Relaxed point defects in Be3Zn2Te5 (P21)

Each is one defect in a periodic cell, named by the atoms that it adds and removes. Nearby atoms may have rearranged, and its site needn't be the most stable one. Unless it was free, the lattice is the bulk crystal's, which may come from another functional.

One interstitial H atom (Be18HTe30Zn12, charge +1), loosely relaxed in r2SCAN:
61
Lattice="-7.1075 -6.7888 0.0001 3.5506 -6.7888 -10.3007 3.5569 -6.7888 10.3005" pbc="T T T"
Zn -2.96 -13.701 -9.249
Be -0.449 -10.18 -9.157
Te 0.664 -10.948 -7.141
Be 3.019 -10.209 -7.131
Zn 0.578 -6.797 -7.149
Te 3.026 -7.749 -7.043
Te -2.898 -11.132 -5.193
Te 4.219 -11.132 -5.206
Be -0.616 -10.201 -5.168
Te -0.68 -14.524 -5.054
Be -2.962 -13.615 -5.075
Te -0.686 -7.73 -5.038
Te 0.478 -11.133 -3.2
Te 0.482 -4.35 -3.198
Te 2.901 -14.329 -3.087
Be 0.543 -13.586 -3.144
Zn -4.189 -10.178 -3.082
Zn 2.91 -10.185 -3.117
Te 2.898 -7.55 -3.08
Te -4.206 -7.544 -3.074
Be 0.533 -6.81 -3.114
Zn -0.955 -16.808 -1.559
Te -0.682 -14.292 -1.132
Be -3.037 -13.579 -1.063
Be 4.092 -13.618 -1.071
Te -0.676 -7.555 -1.119
Be -3.006 -6.808 -1.058
Zn -0.641 -10.175 -1.018
Zn -0.63 -3.39 -1.016
Te 3.98 -11.167 -0.886
Te -3.078 -11.138 -0.908
Te -3.076 -4.353 -0.889
H 0.165 -17.105 0.01
Te 3.045 -14.539 0.941
Te -4.05 -7.752 0.939
Te 3.03 -7.745 0.93
Zn 0.608 -13.586 1.098
Be -4.129 -10.206 1.084
Be 2.965 -10.179 1.119
Zn 0.589 -6.786 1.061
Te 0.64 -10.961 1.156
Te 0.645 -4.158 1.157
Te 0.784 -17.821 1.423
Zn -2.993 -13.577 3.122
Te -2.929 -10.944 3.086
Te 4.163 -10.946 3.125
Zn -2.955 -6.799 3.139
Be -0.567 -10.21 3.158
Te -0.515 -7.753 3.242
Be -0.625 -16.949 3.265
Te -0.539 -14.518 3.261
Te 0.647 -11.128 5.09
Be -4.16 -10.215 5.067
Be 2.927 -10.218 5.129
Be 0.592 -13.601 5.23
Te 2.874 -7.743 5.248
Be 0.598 -6.825 5.21
Te -3.012 -11.16 7.018
Be -3.013 -13.623 7.165
Zn -0.578 -10.159 7.213
Te 2.877 -7.54 9.168

One interstitial H atom (Be18HTe30Zn12, charge -1), loosely relaxed in r2SCAN:
61
Lattice="-7.1075 -6.7888 0.0001 3.5506 -6.7888 -10.3007 3.5569 -6.7888 10.3005" pbc="T T T"
Zn -2.966 -13.565 -9.242
Be -0.573 -10.196 -9.191
Te 0.605 -10.935 -7.165
Be 2.968 -10.18 -7.154
Zn 0.568 -6.794 -7.137
Te 3.025 -7.719 -7.048
Te -2.915 -11.105 -5.198
Te 4.173 -11.06 -5.223
Be -0.631 -10.204 -5.163
Be -2.975 -13.581 -5.064
Te -0.696 -14.501 -5.023
Te -0.673 -7.734 -5.01
Te 0.478 -11.112 -3.176
Te 0.498 -4.34 -3.22
Te 2.896 -14.299 -3.079
Be 0.528 -13.572 -3.1
Zn 2.926 -10.144 -3.12
Te -4.206 -7.572 -3.054
Te 2.898 -7.519 -3.054
Be 0.546 -6.747 -3.059
Zn -4.205 -10.238 -3.029
Te -0.674 -14.329 -1.103
Be 4.107 -13.593 -1.063
Te -0.681 -7.537 -1.083
Zn -0.596 -3.422 -1.073
Zn -0.589 -16.953 -1.049
Be -3.009 -13.573 -1.034
Te 4.093 -11.142 -0.991
Zn -0.657 -10.149 -0.99
Be -3.019 -6.79 -1.048
Te -3.076 -4.335 -0.886
Te -3.067 -11.133 -0.841
Te 3.044 -14.534 0.944
Te 3.051 -7.755 0.933
Te -4.086 -7.739 0.939
Be 3.06 -10.231 0.975
Zn 0.595 -13.588 1.095
Te 0.739 -10.971 1.087
Zn 0.621 -6.757 1.088
Te 0.644 -17.722 1.162
Be -4.17 -10.208 1.153
Te 0.608 -4.138 1.152
Te 4.2 -10.952 3.03
Zn -3.041 -13.449 3.137
Te -2.948 -10.868 3.108
Zn -3.01 -6.8 3.139
Be -0.566 -16.962 3.165
Be 0.455 -9.861 3.21
Te -0.569 -14.508 3.259
H 1.776 -9.314 3.28
Te -0.529 -7.649 3.27
Be 2.488 -9.871 4.401
Be -4.184 -10.209 5.073
Be 0.589 -13.657 5.233
Te 0.62 -11.201 5.197
Be 0.59 -6.719 5.218
Te 2.862 -7.629 5.281
Te -3.051 -11.12 7.074
Be -2.998 -13.583 7.213
Zn -0.627 -10.136 7.238
Te 2.88 -7.562 9.188

One interstitial H atom (Be18HTe30Zn12, atomic moments summing to 0.7 μB), loosely relaxed in r2SCAN:
61
Lattice="-7.1075 -6.7888 0.0001 3.5506 -6.7888 -10.3007 3.5569 -6.7888 10.3005" pbc="T T T"
Zn -2.966 -13.568 -9.237
Be -0.576 -10.191 -9.187
Te 0.614 -10.932 -7.167
Be 2.979 -10.173 -7.157
Zn 0.566 -6.801 -7.144
Te 3.022 -7.718 -7.05
Te -2.914 -11.112 -5.213
Te 4.184 -11.066 -5.221
Be -0.624 -10.204 -5.17
Be -2.978 -13.587 -5.067
Te -0.697 -14.503 -5.012
Te -0.681 -7.736 -5.015
Te 0.484 -11.113 -3.186
Te 0.488 -4.353 -3.198
Te 2.895 -14.302 -3.075
Be 0.526 -13.57 -3.094
Zn -4.191 -10.194 -3.09
Zn 2.934 -10.142 -3.123
Te 2.892 -7.516 -3.061
Be 0.529 -6.77 -3.061
Te -4.21 -7.555 -3.048
Te -0.685 -14.324 -1.103
Be 4.099 -13.592 -1.056
Te -0.68 -7.547 -1.081
Zn -0.598 -3.407 -1.055
Zn -0.594 -16.943 -1.041
Be -3.024 -13.573 -1.036
Te 4.091 -11.142 -0.989
Zn -0.648 -10.16 -1.01
Be -3.015 -6.789 -1.032
Te -3.089 -11.128 -0.885
Te -3.063 -4.338 -0.868
Te 3.036 -14.532 0.945
Te 3.046 -7.76 0.931
Te -4.079 -7.729 0.947
Be 3.051 -10.231 0.966
Zn 0.587 -13.594 1.093
Te 0.712 -10.977 1.099
Be -4.134 -10.178 1.106
Zn 0.615 -6.765 1.095
Te 0.645 -17.728 1.155
Te 0.641 -4.146 1.162
Te 4.198 -10.958 3.028
Be -0.558 -16.965 3.149
Zn -3.032 -13.486 3.132
Te -2.963 -10.897 3.108
Be 0.463 -9.852 3.214
Zn -3.024 -6.789 3.157
Te -0.567 -14.513 3.262
H 1.779 -9.307 3.269
Te -0.541 -7.655 3.273
Be 2.5 -9.855 4.378
Be -4.171 -10.199 5.088
Be 0.582 -13.66 5.243
Te 0.633 -11.204 5.223
Be 0.584 -6.723 5.226
Te 2.865 -7.629 5.285
Te -3.045 -11.118 7.087
Be -3.006 -13.578 7.226
Zn -0.619 -10.13 7.262
Te 2.876 -7.56 9.195
